Relaxed structures from a DFT study of gaseous HfCl3(OEt); name: trichloro(ethoxo)hafnium

They can include metastable forms and fragments. An ion may have rearranged or come apart. Learned potentials proposed many of the starting structures.

The neutral form of HfCl3(OEt) (2 C, 3 Cl, 5 H, 1 Hf and 1 O atoms, singlet), relaxed in ωB97X-D3(BJ):
12
pbc="F F F"
Hf 1.299 0.32 -1.707
Cl 3.494 1.038 -1.325
Cl -0.015 2.105 -2.451
Cl 1.26 -1.419 -3.273
C -1.438 0.107 1.166
C -0.117 -0.634 1.092
O 0.574 -0.301 -0.096
H -1.961 -0.151 2.09
H -1.273 1.187 1.149
H -2.076 -0.159 0.32
H -0.273 -1.717 1.098
H 0.526 -0.377 1.938

The cation of HfCl3(OEt) (2 C, 3 Cl, 5 H, 1 Hf and 1 O atoms, charge +1, doublet), relaxed in ωB97X-D3(BJ):
12
pbc="F F F"
Hf 1.281 0.346 -1.645
Cl 3.518 0.35 -2.098
Cl 0.292 2.401 -1.807
Cl 0.116 -1.291 -2.735
C -1.405 -0.126 0.764
C -0.003 -0.311 1.262
O 1.009 -0.148 0.393
H -2.114 -0.283 1.577
H -1.544 0.887 0.375
H -1.627 -0.845 -0.031
H 0.202 -1.288 1.784
H 0.275 0.31 2.162

The anion of HfCl3(OEt) (2 C, 3 Cl, 5 H, 1 Hf and 1 O atoms, charge -1, doublet), relaxed in ωB97X-D3(BJ):
12
pbc="F F F"
Hf 1.536 0.191 -1.516
Cl 3.625 1.402 -1.948
Cl 0.151 2.175 -1.876
Cl 2.358 -1.925 -2.411
C -1.6 0.206 0.978
C -0.352 -0.668 1.015
O 0.363 -0.573 -0.171
H -2.153 0.131 1.921
H -1.323 1.249 0.805
H -2.253 -0.104 0.159
H -0.636 -1.717 1.184
H 0.284 -0.367 1.861
